Relaxed structures from a DFT study of interstitial Ca in Si (Fd-3m)

They can include metastable forms and reference structures, such as a clean host or a free molecule. Learned potentials proposed many of the starting structures, and made any amorphous part.

A periodic cell (CaSi216, net moment 2 μB), relaxed in HSE06:
217
Lattice="16.3327 0 0 0 0 16.3327 0 -16.3327 0" pbc="T T T"
Si 6.12 -15.651 0.682
Si 0.707 -15.635 0.697
Si 3.408 -12.923 0.683
Si 8.818 -12.902 0.669
Si 14.308 -12.904 0.697
Si 0.688 -10.203 0.683
Si 6.117 -10.202 0.68
Si 11.568 -10.203 0.682
Si 3.409 -7.493 0.68
Si 8.84 -7.493 0.683
Si 14.292 -7.491 0.682
Si 0.709 -4.793 0.669
Si 6.117 -4.771 0.683
Si 11.551 -4.794 0.699
Si 8.816 -2.06 0.699
Si 3.408 -2.043 0.682
Si 11.445 -15.542 0.805
Si 14.402 -2.166 0.805
Si 4.762 -14.289 2.043
Si 15.654 -14.29 2.046
Si 2.043 -11.567 2.044
Si 7.471 -11.554 2.046
Si 12.93 -11.554 2.048
Si 4.763 -8.847 2.044
Si 10.205 -8.848 2.044
Si 15.654 -8.849 2.043
Si 2.057 -6.14 2.046
Si 7.485 -6.126 2.042
Si 12.93 -6.139 2.05
Si 4.763 -3.405 2.044
Si 10.203 -3.408 2.047
Si 2.057 -0.681 2.049
Si 7.471 -0.68 2.05
Si 10.118 -14.204 2.132
Si 15.74 -3.493 2.132
Si 12.936 -0.674 2.155
Si 8.818 -15.664 3.431
Si 3.407 -15.65 3.409
Si 14.312 -15.631 3.438
Si 0.683 -12.928 3.405
Si 6.121 -12.929 3.404
Si 11.581 -12.902 3.432
Si 3.403 -10.208 3.404
Si 8.845 -10.205 3.405
Si 14.294 -10.204 3.409
Si 0.682 -7.489 3.404
Si 6.125 -7.486 3.403
Si 11.567 -7.493 3.41
Si 3.406 -4.766 3.405
Si 8.845 -4.766 3.405
Si 14.279 -4.792 3.431
Si 11.551 -2.06 3.433
Si 0.709 -2.03 3.432
Si 6.117 -2.044 3.41
Si 2.043 -14.29 4.765
Si 7.471 -14.287 4.778
Si 12.93 -14.283 4.78
Si 4.762 -11.568 4.765
Si 10.203 -11.554 4.779
Si 15.653 -11.568 4.765
Si 2.043 -8.849 4.765
Si 7.484 -8.846 4.765
Si 12.93 -8.849 4.769
Si 4.765 -6.126 4.765
Si 10.207 -6.126 4.765
Si 15.656 -6.139 4.778
Si 2.057 -3.407 4.779
Si 7.485 -3.403 4.765
Si 12.93 -3.411 4.778
Si 4.762 -0.681 4.769
Si 10.2 -0.68 4.779
Si 15.661 -0.68 4.78
Si 6.118 -15.653 6.132
Si 11.568 -15.651 6.13
Si 0.689 -15.65 6.133
Si 3.403 -12.929 6.125
Si 8.845 -12.929 6.128
Si 14.294 -12.922 6.133
Si 0.681 -10.208 6.125
Si 6.125 -10.208 6.125
Si 11.57 -10.202 6.132
Si 3.403 -7.486 6.125
Si 8.846 -7.486 6.125
Si 14.29 -7.493 6.131
Si 0.682 -4.765 6.128
Si 6.125 -4.764 6.125
Si 11.567 -4.771 6.132
Si 3.409 -2.041 6.132
Si 8.84 -2.044 6.132
Si 14.292 -2.043 6.13
Si 4.764 -14.288 7.485
Si 10.206 -14.289 7.487
Si 15.655 -14.289 7.487
Si 2.043 -11.568 7.485
Si 7.485 -11.568 7.487
Si 12.93 -11.563 7.488
Si 4.764 -8.847 7.486
Si 10.205 -8.847 7.486
Si 15.655 -8.847 7.485
Si 2.043 -6.126 7.487
Si 7.484 -6.126 7.485
Si 12.93 -6.13 7.488
Si 4.763 -3.405 7.486
Si 10.205 -3.405 7.487
Si 15.654 -3.405 7.487
Si 2.048 -0.68 7.488
Si 7.481 -0.681 7.488
Si 12.931 -0.68 7.487
Si 3.41 -15.653 8.839
Si 14.292 -15.651 8.842
Si 8.841 -15.65 8.842
Si 0.682 -12.929 8.844
Si 6.125 -12.929 8.847
Si 11.567 -12.923 8.842
Si 3.403 -10.208 8.847
Si 8.846 -10.208 8.847
Si 14.291 -10.201 8.839
Si 0.681 -7.486 8.847
Si 6.125 -7.486 8.847
Si 11.57 -7.493 8.841
Si 3.403 -4.765 8.847
Si 8.845 -4.766 8.844
Si 14.294 -4.77 8.842
Si 0.688 -2.044 8.842
Si 6.117 -2.041 8.841
Si 11.568 -2.043 8.841
Si 2.058 -14.287 10.192
Si 7.485 -14.29 10.207
Si 12.931 -14.285 10.192
Si 4.765 -11.568 10.206
Si 10.206 -11.567 10.206
Si 15.657 -11.553 10.192
Si 2.043 -8.846 10.206
Si 7.485 -8.849 10.207
Si 12.93 -8.849 10.202
Si 4.762 -6.126 10.207
Si 10.203 -6.14 10.193
Si 15.653 -6.126 10.207
Si 2.044 -3.405 10.206
Si 7.471 -3.407 10.193
Si 12.93 -3.41 10.193
Si 4.762 -0.68 10.202
Si 10.201 -0.681 10.192
Si 15.658 -0.68 10.192
Si 0.71 -15.663 11.539
Si 11.553 -15.635 11.542
Si 14.28 -12.901 11.539
Si 11.581 -4.793 11.541
Si 14.308 -2.058 11.543
Si 8.818 -2.03 11.54
Si 6.117 -15.65 11.561
Si 3.406 -12.929 11.567
Si 8.845 -12.928 11.567
Si 0.682 -10.205 11.567
Si 6.125 -10.208 11.568
Si 11.567 -10.203 11.562
Si 3.403 -7.486 11.568
Si 8.846 -7.489 11.568
Si 14.293 -7.494 11.561
Si 0.683 -4.766 11.567
Si 6.121 -4.765 11.568
Si 3.408 -2.044 11.562
Si 15.742 -14.201 12.84
Si 10.118 -3.493 12.843
Si 12.939 -0.672 12.844
Si 4.763 -14.289 12.928
Si 10.203 -14.29 12.928
Si 2.058 -11.553 12.926
Si 7.485 -11.568 12.929
Si 12.931 -11.554 12.924
Si 4.764 -8.847 12.927
Si 10.206 -8.849 12.928
Si 15.655 -8.848 12.928
Si 2.042 -6.126 12.929
Si 7.471 -6.139 12.926
Si 12.93 -6.141 12.922
Si 4.762 -3.404 12.928
Si 15.654 -3.408 12.928
Si 2.057 -0.68 12.924
Si 7.469 -0.681 12.921
Si 14.413 -15.531 14.169
Si 11.445 -2.166 14.181
Si 3.408 -15.651 14.29
Si 8.811 -15.631 14.27
Si 0.71 -12.901 14.302
Si 6.117 -12.922 14.289
Si 11.553 -12.904 14.274
Si 3.41 -10.201 14.292
Si 8.841 -10.204 14.289
Si 14.292 -10.203 14.29
Si 0.689 -7.494 14.289
Si 6.118 -7.493 14.292
Si 11.568 -7.491 14.29
Si 3.407 -4.77 14.289
Si 8.818 -4.792 14.303
Si 14.312 -4.799 14.27
Si 0.707 -2.057 14.274
Si 6.12 -2.043 14.29
Si 12.939 -14.207 15.644
Si 12.936 -3.516 15.646
Si 10.095 -0.674 15.647
Si 15.738 -0.672 15.644
Si 2.057 -14.285 15.651
Si 7.469 -14.283 15.652
Si 4.762 -11.563 15.652
Si 10.201 -11.554 15.652
Si 15.658 -11.554 15.651
Si 2.047 -8.849 15.652
Si 7.481 -8.849 15.652
Si 12.931 -8.848 15.652
Si 4.762 -6.13 15.652
Si 10.2 -6.139 15.652
Si 15.661 -6.141 15.652
Si 2.057 -3.409 15.652
Si 7.471 -3.411 15.652
Si 4.763 -0.68 15.652
Ca 12.922 -0.689 15.66

A periodic cell (CaSi216, charge +2), relaxed in HSE06:
217
Lattice="16.3327 0 0 0 0 16.3327 0 -16.3327 0" pbc="T T T"
Si 0.717 -15.63 0.703
Si 6.115 -15.65 0.683
Si 3.409 -12.921 0.685
Si 8.813 -12.896 0.671
Si 14.313 -12.893 0.703
Si 0.689 -10.201 0.685
Si 6.116 -10.2 0.681
Si 11.566 -10.199 0.683
Si 3.41 -7.494 0.681
Si 8.837 -7.493 0.685
Si 14.293 -7.495 0.683
Si 0.714 -4.798 0.671
Si 6.117 -4.773 0.685
Si 11.546 -4.801 0.703
Si 8.809 -2.064 0.703
Si 3.411 -2.044 0.683
Si 11.443 -15.527 0.806
Si 14.417 -2.168 0.806
Si 4.762 -14.287 2.046
Si 15.658 -14.286 2.048
Si 2.044 -11.567 2.044
Si 7.467 -11.551 2.05
Si 4.763 -8.847 2.046
Si 10.204 -8.846 2.046
Si 15.656 -8.849 2.046
Si 2.06 -6.143 2.05
Si 7.483 -6.128 2.044
Si 4.765 -3.407 2.046
Si 10.202 -3.409 2.048
Si 10.109 -14.192 2.141
Si 12.926 -11.549 2.051
Si 12.933 -6.145 2.051
Si 15.751 -3.502 2.141
Si 2.061 -0.684 2.051
Si 7.465 -0.677 2.051
Si 12.93 -0.681 2.148
Si 8.813 -15.663 3.437
Si 3.409 -15.648 3.412
Si 14.313 -15.63 3.44
Si 0.686 -12.925 3.409
Si 6.119 -12.927 3.407
Si 11.579 -12.896 3.437
Si 3.403 -10.207 3.406
Si 8.843 -10.203 3.407
Si 14.295 -10.201 3.412
Si 0.684 -7.491 3.407
Si 6.123 -7.487 3.406
Si 11.565 -7.493 3.412
Si 3.407 -4.768 3.407
Si 8.841 -4.77 3.409
Si 14.28 -4.798 3.437
Si 11.546 -2.064 3.44
Si 0.714 -2.032 3.437
Si 6.117 -2.046 3.412
Si 2.044 -14.289 4.767
Si 7.467 -14.283 4.782
Si 12.926 -14.282 4.784
Si 4.762 -11.566 4.767
Si 10.2 -11.551 4.782
Si 15.654 -11.567 4.767
Si 2.044 -8.849 4.767
Si 7.482 -8.845 4.767
Si 12.93 -8.847 4.771
Si 4.765 -6.128 4.767
Si 10.206 -6.128 4.767
Si 15.66 -6.143 4.782
Si 2.06 -3.411 4.782
Si 7.483 -3.405 4.767
Si 12.933 -3.413 4.784
Si 4.763 -0.681 4.77
Si 10.198 -0.677 4.784
Si 15.661 -0.684 4.784
Si 6.116 -15.652 6.133
Si 0.689 -15.648 6.132
Si 11.566 -15.65 6.134
Si 3.403 -12.928 6.126
Si 8.843 -12.927 6.13
Si 14.295 -12.921 6.132
Si 0.683 -10.207 6.126
Si 6.123 -10.207 6.126
Si 11.568 -10.2 6.133
Si 3.404 -7.487 6.126
Si 8.844 -7.487 6.126
Si 14.291 -7.494 6.133
Si 0.684 -4.768 6.13
Si 6.123 -4.767 6.126
Si 11.565 -4.773 6.132
Si 3.41 -2.042 6.133
Si 8.837 -2.046 6.132
Si 14.293 -2.044 6.134
Si 4.763 -14.287 7.486
Si 10.204 -14.287 7.488
Si 15.656 -14.287 7.485
Si 2.044 -11.566 7.484
Si 7.482 -11.566 7.488
Si 12.93 -11.563 7.486
Si 4.763 -8.847 7.486
Si 10.203 -8.847 7.486
Si 15.656 -8.847 7.486
Si 2.044 -6.128 7.488
Si 7.482 -6.128 7.484
Si 12.93 -6.132 7.486
Si 4.763 -3.407 7.486
Si 10.204 -3.407 7.485
Si 15.656 -3.407 7.488
Si 2.048 -0.681 7.486
Si 7.479 -0.681 7.486
Si 12.93 -0.681 7.486
Si 3.41 -15.652 8.839
Si 8.837 -15.648 8.84
Si 14.293 -15.65 8.838
Si 0.684 -12.927 8.842
Si 6.124 -12.928 8.846
Si 11.565 -12.921 8.84
Si 3.404 -10.207 8.846
Si 8.844 -10.207 8.846
Si 14.291 -10.2 8.839
Si 0.683 -7.487 8.846
Si 6.123 -7.487 8.846
Si 11.568 -7.494 8.839
Si 3.403 -4.767 8.846
Si 8.843 -4.768 8.842
Si 14.295 -4.773 8.84
Si 0.689 -2.046 8.84
Si 6.116 -2.042 8.839
Si 11.566 -2.044 8.838
Si 2.06 -14.283 10.19
Si 7.483 -14.289 10.206
Si 12.933 -14.282 10.188
Si 4.765 -11.566 10.205
Si 10.206 -11.567 10.206
Si 15.66 -11.551 10.19
Si 2.044 -8.845 10.205
Si 7.482 -8.849 10.205
Si 12.93 -8.847 10.202
Si 4.762 -6.128 10.205
Si 10.2 -6.143 10.19
Si 15.654 -6.128 10.206
Si 2.044 -3.405 10.206
Si 7.467 -3.411 10.19
Si 12.926 -3.413 10.188
Si 4.763 -0.681 10.202
Si 10.198 -0.684 10.188
Si 15.662 -0.677 10.188
Si 0.714 -15.663 11.535
Si 11.546 -15.63 11.532
Si 14.281 -12.896 11.535
Si 11.579 -4.798 11.535
Si 14.313 -2.064 11.532
Si 8.813 -2.032 11.535
Si 6.118 -15.648 11.56
Si 3.408 -12.927 11.566
Si 8.841 -12.925 11.564
Si 0.684 -10.203 11.566
Si 6.124 -10.207 11.566
Si 11.565 -10.201 11.56
Si 3.403 -7.487 11.566
Si 8.843 -7.491 11.566
Si 14.295 -7.493 11.56
Si 0.686 -4.77 11.564
Si 6.119 -4.768 11.566
Si 3.409 -2.046 11.56
Si 15.751 -14.192 12.831
Si 10.109 -3.502 12.831
Si 12.93 -0.681 12.825
Si 4.765 -14.287 12.926
Si 10.202 -14.286 12.925
Si 2.06 -11.551 12.922
Si 7.483 -11.567 12.928
Si 12.933 -11.549 12.921
Si 4.763 -8.847 12.926
Si 10.204 -8.849 12.926
Si 15.656 -8.846 12.926
Si 2.044 -6.128 12.928
Si 7.467 -6.143 12.922
Si 12.926 -6.145 12.921
Si 4.762 -3.407 12.926
Si 15.658 -3.409 12.925
Si 2.061 -0.677 12.921
Si 7.465 -0.684 12.921
Si 14.416 -15.527 14.166
Si 11.443 -2.168 14.166
Si 3.411 -15.65 14.289
Si 8.809 -15.63 14.269
Si 0.714 -12.896 14.302
Si 6.118 -12.921 14.287
Si 11.546 -12.893 14.269
Si 3.41 -10.2 14.291
Si 8.837 -10.201 14.287
Si 14.293 -10.199 14.289
Si 0.689 -7.493 14.287
Si 6.116 -7.494 14.291
Si 11.566 -7.495 14.289
Si 3.409 -4.773 14.287
Si 8.813 -4.798 14.302
Si 14.313 -4.801 14.269
Si 0.717 -2.064 14.269
Si 6.115 -2.044 14.289
Si 2.061 -14.282 15.649
Si 15.662 -11.549 15.649
Si 10.198 -6.145 15.649
Si 7.465 -3.413 15.649
Si 7.465 -14.282 15.656
Si 12.93 -14.186 15.652
Si 4.763 -11.563 15.652
Si 10.198 -11.549 15.656
Si 2.048 -8.847 15.652
Si 7.479 -8.847 15.652
Si 12.93 -8.847 15.652
Si 4.763 -6.132 15.652
Si 15.661 -6.145 15.656
Si 12.93 -3.509 15.653
Si 2.061 -3.413 15.656
Si 4.763 -0.681 15.652
Si 10.102 -0.681 15.653
Ca 12.93 -0.681 15.652
Si 15.758 -0.681 15.652

A periodic cell (CaSi216, charge +2), relaxed in HSE06:
217
Lattice="16.3327 0 0 0 0 16.3327 0 -16.3327 0" pbc="T T T"
Si 0.718 -15.63 0.703
Si 6.116 -15.65 0.683
Si 3.41 -12.921 0.684
Si 8.813 -12.896 0.67
Si 14.313 -12.893 0.703
Si 0.69 -10.201 0.684
Si 6.117 -10.2 0.681
Si 11.566 -10.199 0.683
Si 3.411 -7.494 0.681
Si 8.838 -7.493 0.685
Si 14.294 -7.495 0.683
Si 0.715 -4.798 0.67
Si 6.118 -4.773 0.684
Si 11.547 -4.801 0.703
Si 8.81 -2.064 0.703
Si 3.412 -2.044 0.683
Si 11.443 -15.527 0.806
Si 14.417 -2.167 0.806
Si 4.762 -14.287 2.046
Si 15.658 -14.286 2.047
Si 2.044 -11.566 2.044
Si 7.467 -11.551 2.049
Si 4.764 -8.847 2.046
Si 10.204 -8.846 2.046
Si 15.656 -8.849 2.046
Si 2.06 -6.143 2.05
Si 7.483 -6.128 2.044
Si 4.765 -3.407 2.046
Si 10.202 -3.409 2.047
Si 10.109 -14.192 2.141
Si 12.926 -11.549 2.051
Si 12.934 -6.145 2.051
Si 15.751 -3.502 2.141
Si 2.062 -0.684 2.051
Si 7.466 -0.677 2.051
Si 12.93 -0.681 2.147
Si 8.813 -15.663 3.436
Si 3.41 -15.648 3.412
Si 14.313 -15.63 3.44
Si 0.686 -12.924 3.408
Si 6.12 -12.927 3.406
Si 11.579 -12.896 3.437
Si 3.404 -10.207 3.405
Si 8.843 -10.203 3.406
Si 14.295 -10.201 3.412
Si 0.684 -7.491 3.406
Si 6.124 -7.487 3.405
Si 11.565 -7.493 3.412
Si 3.408 -4.768 3.406
Si 8.841 -4.77 3.408
Si 14.281 -4.798 3.437
Si 11.547 -2.064 3.44
Si 0.715 -2.031 3.437
Si 6.118 -2.046 3.412
Si 2.044 -14.289 4.766
Si 7.467 -14.283 4.782
Si 12.927 -14.282 4.784
Si 4.762 -11.566 4.767
Si 10.2 -11.551 4.782
Si 15.654 -11.566 4.766
Si 2.045 -8.849 4.767
Si 7.483 -8.845 4.767
Si 12.93 -8.847 4.77
Si 4.765 -6.128 4.767
Si 10.206 -6.128 4.766
Si 15.66 -6.143 4.782
Si 2.06 -3.411 4.782
Si 7.483 -3.405 4.766
Si 12.934 -3.412 4.784
Si 4.764 -0.681 4.77
Si 10.198 -0.677 4.784
Si 15.662 -0.684 4.784
Si 6.117 -15.652 6.133
Si 0.69 -15.648 6.132
Si 11.566 -15.65 6.134
Si 3.404 -12.927 6.126
Si 8.843 -12.926 6.13
Si 14.295 -12.921 6.132
Si 0.683 -10.207 6.126
Si 6.124 -10.207 6.126
Si 11.569 -10.2 6.133
Si 3.404 -7.487 6.126
Si 8.844 -7.487 6.126
Si 14.291 -7.494 6.133
Si 0.684 -4.768 6.13
Si 6.124 -4.767 6.126
Si 11.565 -4.773 6.132
Si 3.411 -2.042 6.133
Si 8.838 -2.046 6.132
Si 14.294 -2.044 6.134
Si 4.764 -14.287 7.486
Si 10.204 -14.287 7.487
Si 15.656 -14.287 7.484
Si 2.045 -11.566 7.484
Si 7.483 -11.566 7.487
Si 12.93 -11.563 7.486
Si 4.764 -8.847 7.486
Si 10.203 -8.847 7.486
Si 15.657 -8.847 7.486
Si 2.045 -6.128 7.487
Si 7.483 -6.128 7.484
Si 12.93 -6.131 7.486
Si 4.764 -3.407 7.486
Si 10.204 -3.407 7.484
Si 15.656 -3.407 7.487
Si 2.048 -0.681 7.486
Si 7.479 -0.681 7.486
Si 12.93 -0.681 7.486
Si 3.411 -15.652 8.839
Si 8.838 -15.648 8.84
Si 14.294 -15.65 8.838
Si 0.684 -12.926 8.842
Si 6.124 -12.927 8.846
Si 11.565 -12.921 8.84
Si 3.404 -10.207 8.846
Si 8.844 -10.207 8.846
Si 14.291 -10.2 8.839
Si 0.683 -7.487 8.846
Si 6.124 -7.487 8.846
Si 11.569 -7.494 8.839
Si 3.404 -4.767 8.846
Si 8.843 -4.768 8.842
Si 14.295 -4.773 8.84
Si 0.69 -2.046 8.84
Si 6.117 -2.042 8.839
Si 11.566 -2.044 8.838
Si 2.06 -14.283 10.189
Si 7.483 -14.289 10.205
Si 12.933 -14.282 10.188
Si 4.765 -11.566 10.205
Si 10.206 -11.566 10.205
Si 15.66 -11.551 10.189
Si 2.045 -8.845 10.205
Si 7.483 -8.849 10.205
Si 12.93 -8.847 10.201
Si 4.762 -6.128 10.205
Si 10.2 -6.143 10.189
Si 15.654 -6.128 10.205
Si 2.044 -3.405 10.205
Si 7.467 -3.411 10.189
Si 12.926 -3.412 10.188
Si 4.764 -0.681 10.201
Si 10.198 -0.684 10.188
Si 15.662 -0.677 10.188
Si 0.715 -15.663 11.535
Si 11.546 -15.63 11.532
Si 14.281 -12.896 11.535
Si 11.579 -4.798 11.535
Si 14.313 -2.064 11.532
Si 8.813 -2.031 11.535
Si 6.118 -15.648 11.56
Si 3.408 -12.927 11.565
Si 8.841 -12.924 11.563
Si 0.684 -10.203 11.565
Si 6.124 -10.207 11.566
Si 11.565 -10.201 11.56
Si 3.404 -7.487 11.566
Si 8.843 -7.491 11.565
Si 14.295 -7.493 11.56
Si 0.686 -4.77 11.563
Si 6.12 -4.768 11.565
Si 3.41 -2.046 11.56
Si 15.751 -14.192 12.831
Si 10.109 -3.502 12.831
Si 12.93 -0.681 12.824
Si 4.765 -14.287 12.926
Si 10.202 -14.286 12.924
Si 2.06 -11.551 12.922
Si 7.483 -11.566 12.928
Si 12.933 -11.549 12.92
Si 4.764 -8.847 12.925
Si 10.204 -8.849 12.926
Si 15.656 -8.846 12.926
Si 2.044 -6.128 12.928
Si 7.467 -6.143 12.922
Si 12.926 -6.145 12.92
Si 4.762 -3.407 12.926
Si 15.658 -3.409 12.924
Si 2.062 -0.677 12.92
Si 7.466 -0.684 12.92
Si 14.417 -15.527 14.165
Si 11.443 -2.167 14.165
Si 3.412 -15.65 14.289
Si 8.81 -15.63 14.269
Si 0.714 -12.896 14.301
Si 6.118 -12.921 14.287
Si 11.546 -12.893 14.269
Si 3.411 -10.2 14.291
Si 8.838 -10.201 14.287
Si 14.294 -10.199 14.288
Si 0.69 -7.493 14.287
Si 6.117 -7.494 14.291
Si 11.566 -7.495 14.289
Si 3.41 -4.773 14.287
Si 8.813 -4.798 14.301
Si 14.313 -4.801 14.269
Si 0.718 -2.064 14.269
Si 6.116 -2.044 14.288
Si 2.062 -14.282 15.649
Si 15.662 -11.549 15.649
Si 10.198 -6.145 15.649
Si 7.466 -3.412 15.649
Si 7.466 -14.282 15.656
Si 12.93 -14.185 15.652
Si 4.764 -11.563 15.652
Si 10.198 -11.549 15.656
Si 2.048 -8.847 15.652
Si 7.479 -8.847 15.652
Si 12.93 -8.847 15.652
Si 4.764 -6.131 15.652
Si 15.662 -6.145 15.656
Si 12.93 -3.508 15.652
Si 2.062 -3.412 15.656
Si 4.764 -0.681 15.652
Si 10.102 -0.681 15.652
Ca 12.93 -0.681 15.652
Si 15.758 -0.681 15.652

A periodic cell (CaSi216, charge +1, net moment 1 μB), relaxed in HSE06:
217
Lattice="16.3327 0 0 0 0 16.3327 0 -16.3327 0" pbc="T T T"
Si 6.117 -15.651 0.682
Si 0.717 -15.63 0.701
Si 3.411 -12.921 0.683
Si 8.815 -12.899 0.67
Si 14.306 -12.905 0.696
Si 0.687 -10.204 0.683
Si 6.117 -10.2 0.68
Si 11.567 -10.201 0.682
Si 3.409 -7.493 0.679
Si 8.837 -7.495 0.683
Si 14.292 -7.493 0.682
Si 0.71 -4.794 0.669
Si 6.12 -4.771 0.683
Si 11.546 -4.801 0.701
Si 8.821 -2.058 0.696
Si 3.409 -2.044 0.682
Si 11.452 -15.536 0.815
Si 14.412 -2.163 0.801
Si 4.764 -14.288 2.044
Si 15.658 -14.288 2.047
Si 2.044 -11.567 2.043
Si 7.468 -11.552 2.048
Si 12.928 -11.553 2.048
Si 4.763 -8.847 2.045
Si 10.204 -8.847 2.044
Si 15.655 -8.849 2.044
Si 2.057 -6.141 2.047
Si 7.483 -6.127 2.043
Si 4.765 -3.406 2.044
Si 10.205 -3.409 2.047
Si 7.469 -0.679 2.048
Si 10.115 -14.199 2.137
Si 12.931 -6.143 2.051
Si 15.744 -3.496 2.134
Si 2.059 -0.682 2.051
Si 12.919 -0.67 2.161
Si 8.815 -15.663 3.434
Si 3.41 -15.649 3.41
Si 14.312 -15.63 3.439
Si 0.684 -12.926 3.406
Si 6.12 -12.928 3.405
Si 11.58 -12.899 3.434
Si 3.403 -10.208 3.404
Si 8.844 -10.204 3.405
Si 14.294 -10.204 3.409
Si 0.683 -7.49 3.405
Si 6.124 -7.487 3.404
Si 11.565 -7.494 3.41
Si 3.406 -4.766 3.405
Si 8.842 -4.767 3.406
Si 14.279 -4.794 3.432
Si 11.546 -2.063 3.439
Si 0.71 -2.031 3.432
Si 6.12 -2.045 3.409
Si 2.042 -14.291 4.764
Si 7.469 -14.286 4.78
Si 12.929 -14.282 4.781
Si 4.762 -11.567 4.765
Si 10.202 -11.552 4.78
Si 15.654 -11.567 4.766
Si 2.043 -8.849 4.765
Si 7.483 -8.846 4.765
Si 12.93 -8.849 4.769
Si 4.765 -6.127 4.765
Si 10.207 -6.126 4.764
Si 15.658 -6.141 4.779
Si 2.057 -3.409 4.779
Si 7.483 -3.405 4.765
Si 12.931 -3.413 4.781
Si 4.765 -0.681 4.769
Si 10.198 -0.68 4.781
Si 15.662 -0.682 4.781
Si 6.117 -15.653 6.133
Si 11.567 -15.651 6.131
Si 0.688 -15.649 6.132
Si 3.402 -12.929 6.125
Si 8.844 -12.928 6.129
Si 14.294 -12.921 6.133
Si 0.682 -10.208 6.125
Si 6.124 -10.208 6.125
Si 11.569 -10.201 6.132
Si 3.403 -7.487 6.125
Si 8.845 -7.486 6.124
Si 14.29 -7.493 6.131
Si 0.683 -4.766 6.128
Si 6.124 -4.766 6.125
Si 11.565 -4.772 6.132
Si 3.409 -2.041 6.131
Si 8.837 -2.045 6.133
Si 14.292 -2.044 6.131
Si 4.763 -14.288 7.485
Si 10.205 -14.289 7.487
Si 15.655 -14.288 7.486
Si 2.043 -11.567 7.484
Si 7.483 -11.567 7.487
Si 12.93 -11.563 7.487
Si 4.763 -8.847 7.485
Si 10.204 -8.847 7.485
Si 15.655 -8.847 7.485
Si 2.043 -6.127 7.487
Si 7.483 -6.127 7.484
Si 12.93 -6.131 7.487
Si 4.763 -3.406 7.485
Si 10.204 -3.406 7.486
Si 15.655 -3.406 7.487
Si 2.047 -0.681 7.487
Si 7.479 -0.681 7.487
Si 12.929 -0.68 7.486
Si 3.411 -15.653 8.839
Si 14.293 -15.651 8.839
Si 8.839 -15.65 8.841
Si 0.683 -12.928 8.842
Si 6.124 -12.928 8.846
Si 11.566 -12.923 8.841
Si 3.403 -10.208 8.846
Si 8.845 -10.208 8.846
Si 14.291 -10.2 8.839
Si 0.682 -7.487 8.846
Si 6.124 -7.487 8.846
Si 11.569 -7.494 8.839
Si 3.403 -4.766 8.846
Si 8.844 -4.767 8.842
Si 14.294 -4.771 8.842
Si 0.687 -2.045 8.842
Si 6.117 -2.042 8.839
Si 11.567 -2.044 8.839
Si 2.058 -14.286 10.191
Si 7.483 -14.289 10.205
Si 12.932 -14.284 10.189
Si 4.765 -11.567 10.205
Si 10.205 -11.567 10.205
Si 15.658 -11.552 10.19
Si 2.043 -8.846 10.205
Si 7.483 -8.849 10.205
Si 12.93 -8.849 10.201
Si 4.762 -6.127 10.205
Si 10.202 -6.142 10.191
Si 15.654 -6.127 10.205
Si 2.044 -3.405 10.205
Si 7.468 -3.409 10.19
Si 12.928 -3.41 10.192
Si 4.765 -0.681 10.201
Si 10.2 -0.683 10.189
Si 15.659 -0.679 10.191
Si 0.712 -15.664 11.538
Si 11.549 -15.633 11.537
Si 14.281 -12.899 11.537
Si 11.58 -4.796 11.538
Si 14.307 -2.058 11.543
Si 8.815 -2.032 11.537
Si 6.119 -15.65 11.561
Si 3.407 -12.928 11.566
Si 8.842 -12.926 11.565
Si 0.683 -10.204 11.566
Si 6.124 -10.208 11.567
Si 11.566 -10.203 11.561
Si 3.403 -7.486 11.567
Si 8.844 -7.49 11.566
Si 14.294 -7.495 11.559
Si 0.684 -4.767 11.564
Si 6.12 -4.767 11.566
Si 3.411 -2.045 11.559
Si 15.748 -14.199 12.837
Si 10.115 -3.499 12.837
Si 12.922 -0.673 12.846
Si 4.765 -14.289 12.927
Si 10.205 -14.289 12.927
Si 2.058 -11.552 12.924
Si 7.483 -11.567 12.927
Si 12.932 -11.551 12.922
Si 4.763 -8.847 12.926
Si 10.205 -8.849 12.927
Si 15.655 -8.847 12.926
Si 2.042 -6.126 12.929
Si 7.469 -6.142 12.924
Si 12.929 -6.143 12.92
Si 4.764 -3.406 12.926
Si 15.658 -3.409 12.927
Si 2.059 -0.68 12.92
Si 7.467 -0.683 12.922
Si 14.426 -15.536 14.174
Si 11.452 -2.177 14.174
Si 3.409 -15.651 14.289
Si 8.815 -15.633 14.271
Si 0.712 -12.899 14.302
Si 6.119 -12.923 14.288
Si 11.549 -12.899 14.271
Si 3.411 -10.201 14.291
Si 8.839 -10.203 14.288
Si 14.293 -10.201 14.289
Si 0.688 -7.494 14.287
Si 6.117 -7.494 14.291
Si 11.567 -7.492 14.289
Si 3.41 -4.772 14.287
Si 8.815 -4.796 14.302
Si 14.312 -4.801 14.268
Si 0.717 -2.063 14.268
Si 6.117 -2.044 14.289
Si 12.922 -14.207 15.644
Si 12.919 -3.523 15.641
Si 10.124 -0.673 15.644
Si 15.771 -0.67 15.641
Si 2.059 -14.282 15.651
Si 7.467 -14.284 15.654
Si 4.765 -11.563 15.652
Si 10.2 -11.551 15.654
Si 15.659 -11.553 15.65
Si 2.047 -8.849 15.652
Si 7.479 -8.849 15.652
Si 12.929 -8.848 15.651
Si 4.765 -6.131 15.652
Si 10.198 -6.143 15.651
Si 15.662 -6.143 15.653
Si 2.059 -3.413 15.653
Si 7.469 -3.41 15.65
Si 4.764 -0.68 15.651
Ca 12.941 -0.692 15.663
